Relaxed surfaces of ScHfN2 (R-3m)

Miller indices refer to the conventional cell with roughly a = 3.2 Å, c = 15.7 Å. A slab's termination, or an adsorbate's site, needn't be the most stable one. Unless it was free, the lattice is the bulk crystal's, which may come from another functional.

A (10-14) slab with CO added as an adsorbate (1 C, 8 Hf, 16 N, 1 O and 8 Sc atoms), relaxed in RPBE with the first 16 atoms held:
34
Lattice="6.4434 0 0 0 6.448 0 0 0 21.8656" pbc="T T F"
N 0 3.28 6.245
N 3.222 3.28 6.245
Sc 1.611 1.628 6.346
Sc 4.833 1.628 6.346
N 0 6.417 6.263
N 3.222 6.417 6.263
Hf 1.611 4.835 6.385
Hf 4.833 4.835 6.385
N 1.611 1.618 8.498
N 4.833 1.618 8.498
N 1.611 4.851 8.478
N 4.833 4.851 8.478
Hf 0 0.035 8.588
Hf 3.222 0.035 8.588
Sc 0 3.202 8.584
Sc 3.222 3.202 8.584
N 3.222 0.01 10.841
Hf 1.594 1.609 10.796
Hf 4.85 1.609 10.796
Sc 1.591 4.846 10.799
Sc 4.852 4.846 10.799
N 0 0.007 10.869
N 0 3.218 10.861
N 3.222 3.219 10.888
Hf 3.221 3.237 12.984
Sc 0.001 6.442 13.024
Sc 3.221 6.44 12.997
N 1.629 1.634 13.078
N 4.814 1.634 13.079
Hf 0 3.233 13.087
N 1.628 4.804 13.094
N 4.815 4.804 13.095
C 0.012 3.18 15.451
O 0.024 3.12 16.608

A (10-14) slab with CO added as an adsorbate (1 C, 8 Hf, 16 N, 1 O and 8 Sc atoms), relaxed in RPBE with the first 16 atoms held:
34
Lattice="6.4434 0 0 0 6.448 0 0 0 21.8656" pbc="T T F"
N 0 3.28 6.245
N 3.222 3.28 6.245
Sc 1.611 1.628 6.346
Sc 4.833 1.628 6.346
N 0 6.417 6.263
N 3.222 6.417 6.263
Hf 1.611 4.835 6.385
Hf 4.833 4.835 6.385
N 1.611 1.618 8.498
N 4.833 1.618 8.498
N 1.611 4.851 8.478
N 4.833 4.851 8.478
Hf 0 0.035 8.588
Hf 3.222 0.035 8.588
Sc 0 3.202 8.584
Sc 3.222 3.202 8.584
Hf 1.602 1.576 10.79
Hf 4.841 1.576 10.789
Sc 1.6 4.873 10.792
Sc 4.843 4.873 10.792
N 0 0.002 10.857
N 3.222 0.003 10.871
N 0 3.216 10.889
N 3.222 3.215 10.873
Hf 0 3.234 12.982
Hf 3.222 3.235 12.965
Sc 3.222 6.438 13.023
N 1.622 1.665 13.083
N 4.822 1.665 13.084
N 1.623 4.777 13.101
N 4.821 4.778 13.101
Sc 0 6.442 13.104
C 0.008 0.003 15.525
O 0.014 0.013 16.678

A (10-14) slab with N added as an adsorbate (8 Hf, 17 N and 8 Sc atoms), relaxed in RPBE with the first 16 atoms held:
33
Lattice="6.4434 0 0 0 6.448 0 0 0 21.8656" pbc="T T F"
N 0 3.28 6.245
N 3.222 3.28 6.245
Sc 1.611 1.628 6.346
Sc 4.833 1.628 6.346
N 0 6.417 6.263
N 3.222 6.417 6.263
Hf 1.611 4.835 6.385
Hf 4.833 4.835 6.385
N 1.611 1.618 8.498
N 4.833 1.618 8.498
N 1.611 4.851 8.478
N 4.833 4.851 8.478
Hf 0 0.035 8.588
Hf 3.222 0.035 8.588
Sc 0 3.202 8.584
Sc 3.222 3.202 8.584
Hf 1.611 1.594 10.8
Hf 4.833 1.604 10.781
Sc 1.611 4.827 10.818
Sc 4.833 4.841 10.804
N 0 0.005 10.864
N 3.221 0.005 10.864
N 3.228 3.209 10.892
N 6.437 3.209 10.892
N 1.611 4.883 12.944
Sc 3.242 0.014 13.02
Sc 6.423 0.013 13.02
N 1.611 1.575 13.028
N 4.832 1.667 13.131
Hf 0.019 3.234 13.097
Hf 3.202 3.234 13.097
N 4.833 4.784 13.098
N 1.611 4.214 14.265

A (10-14) slab (6 Hf, 12 N and 6 Sc atoms), relaxed in r2SCAN:
24
Lattice="3.1881 0 0 0 6.3798 0 0 0 26.3045" pbc="T T F"
N 0 3.244 7.496
N 0 6.348 7.513
Sc 1.594 1.609 7.583
Hf 1.594 4.781 7.622
N 1.594 4.804 9.72
Hf 0 0.03 9.783
N 1.594 1.591 9.759
Sc 0 3.175 9.792
N 0 0.017 12.031
Hf 1.594 1.593 12.013
Sc 1.594 4.791 12.019
N 0 3.175 12.053
N 1.594 1.611 14.252
Hf 0 3.193 14.291
N 1.594 4.769 14.274
Sc 0 6.375 14.286
Sc 1.594 1.612 16.513
N 0 3.195 16.546
Hf 1.594 4.757 16.521
N 0 6.363 16.584
Hf 0 0.005 18.683
Sc 0 3.178 18.722
N 1.594 1.543 18.809
N 1.594 4.819 18.791

A (10-14) slab with Hf2N4 beyond the crystal's formula (10 Hf, 20 N and 8 Sc atoms), relaxed in r2SCAN:
38
Lattice="6.3762 0 0 3.1881 6.3798 0 0 0 24.0495" pbc="T T F"
Sc 7.97 4.735 7.521
N 3.32 0.134 7.619
N 6.244 0.134 7.619
Hf 1.594 1.503 7.571
Hf 4.782 1.741 7.591
N 3.055 3.049 7.586
N 6.509 3.049 7.586
N 1.594 1.529 9.715
N 4.782 1.607 9.723
Sc 3.197 3.218 9.727
Sc 6.367 3.218 9.727
N 7.97 4.793 9.73
Hf 3.205 6.328 9.695
Hf 6.36 6.328 9.695
N 4.782 4.82 9.885
Sc 1.594 1.592 12.028
Sc 4.782 1.594 12.021
N 3.179 3.202 12.04
N 6.386 3.202 12.04
Hf 4.782 4.783 12.025
Hf 7.97 4.783 12.025
N 6.386 6.364 12.01
N 9.555 6.364 12.01
N 4.782 4.746 14.165
N 1.594 1.579 14.327
N 4.782 1.658 14.334
N 7.97 4.773 14.319
Sc 3.197 6.348 14.322
Sc 6.367 6.348 14.322
Hf 3.205 3.239 14.354
Hf 6.36 3.239 14.354
N 3.056 3.052 16.43
N 6.508 3.052 16.43
N 3.321 0.138 16.464
N 6.243 0.138 16.464
Hf 1.594 1.445 16.458
Hf 4.782 1.683 16.479
Sc 7.97 4.831 16.529

A (10-17) slab (14 Hf, 28 N and 14 Sc atoms), relaxed in r2SCAN:
56
Lattice="6.3762 0 0 -1.594 8.2857 0 0 0 27.1539" pbc="T T F"
Sc 4.786 7.949 7.555
N -0.11 6.612 8.018
N 3.301 6.615 8.029
Hf 1.59 5.289 8.461
Hf 4.785 5.129 8.554
N 3.165 3.716 8.809
N 0.033 3.753 8.848
Sc 1.606 2.224 9.252
Sc 4.765 2.176 9.283
N -0.001 0.59 9.559
N 3.19 0.655 9.747
Hf 0.032 7.447 10.063
Hf 3.159 7.442 10.065
N 4.783 5.831 10.523
N 1.598 5.853 10.477
Sc 0.012 4.286 11.025
Sc 3.177 4.286 11.026
N 4.785 2.746 11.415
N 1.593 2.75 11.41
Hf 0.003 1.208 11.799
Hf 3.187 1.237 11.867
N 0.004 7.991 12.263
N 3.185 7.989 12.252
Sc 4.788 6.444 12.717
Sc 1.59 6.456 12.696
N 0 4.901 13.155
N 3.188 4.904 13.158
Hf 1.585 3.372 13.582
Hf 4.791 3.369 13.572
N 0 1.84 13.998
N 3.188 1.837 13.996
Sc 1.588 0.297 14.437
Sc 4.786 0.286 14.458
N 1.597 7.037 14.902
N 4.779 7.036 14.891
Hf 3.189 5.504 15.287
Hf -0.003 5.534 15.355
N 1.591 3.995 15.739
N 4.783 3.991 15.744
Sc -0.012 2.455 16.129
Sc 3.199 2.455 16.127
N 1.594 0.91 16.631
N 4.778 0.889 16.677
Hf 1.623 7.585 17.089
Hf 4.75 7.58 17.091
N 3.186 6.087 17.407
N 0.001 6.152 17.595
Sc 4.77 4.517 17.902
Sc 1.611 4.565 17.871
N -0.033 2.988 18.306
N 3.212 3.025 18.345
Hf 1.591 1.612 18.6
Hf 4.786 1.452 18.693
N 0.11 0.129 19.136
N 3.075 0.126 19.125
Sc -0.003 7.078 19.599

A (10-17) slab (7 Hf, 14 N and 7 Sc atoms), relaxed in r2SCAN with the first 10 atoms held:
28
Lattice="3.1881 0 0 -1.594 8.2857 0 0 0 26.6998" pbc="T T F"
Hf 1.594 5.216 11.387
N 0 3.698 11.801
Sc 1.594 2.147 12.255
N 0 0.596 12.709
Hf 0 7.363 13.123
N 1.594 5.844 13.537
Sc 0 4.293 13.991
N 1.594 2.742 14.445
Hf 0 1.224 14.859
N 0 7.991 15.273
N 0 2.168 7.673
Hf 1.594 0.918 7.994
N 1.594 7.618 8.384
Sc 0 6.191 8.837
N 1.594 4.626 9.27
Hf 0 3.126 9.473
N 1.594 1.559 10.028
Sc 1.594 8.272 10.559
N 0 6.735 10.947
Sc 1.594 6.455 15.661
N 0 4.9 16.186
Hf 1.594 3.315 16.583
N 0 1.84 17.046
Sc 1.594 0.226 17.484
N 1.594 6.988 17.859
Hf 0 5.517 18.18
N 1.594 4.042 18.73
Sc 0 2.596 19.121
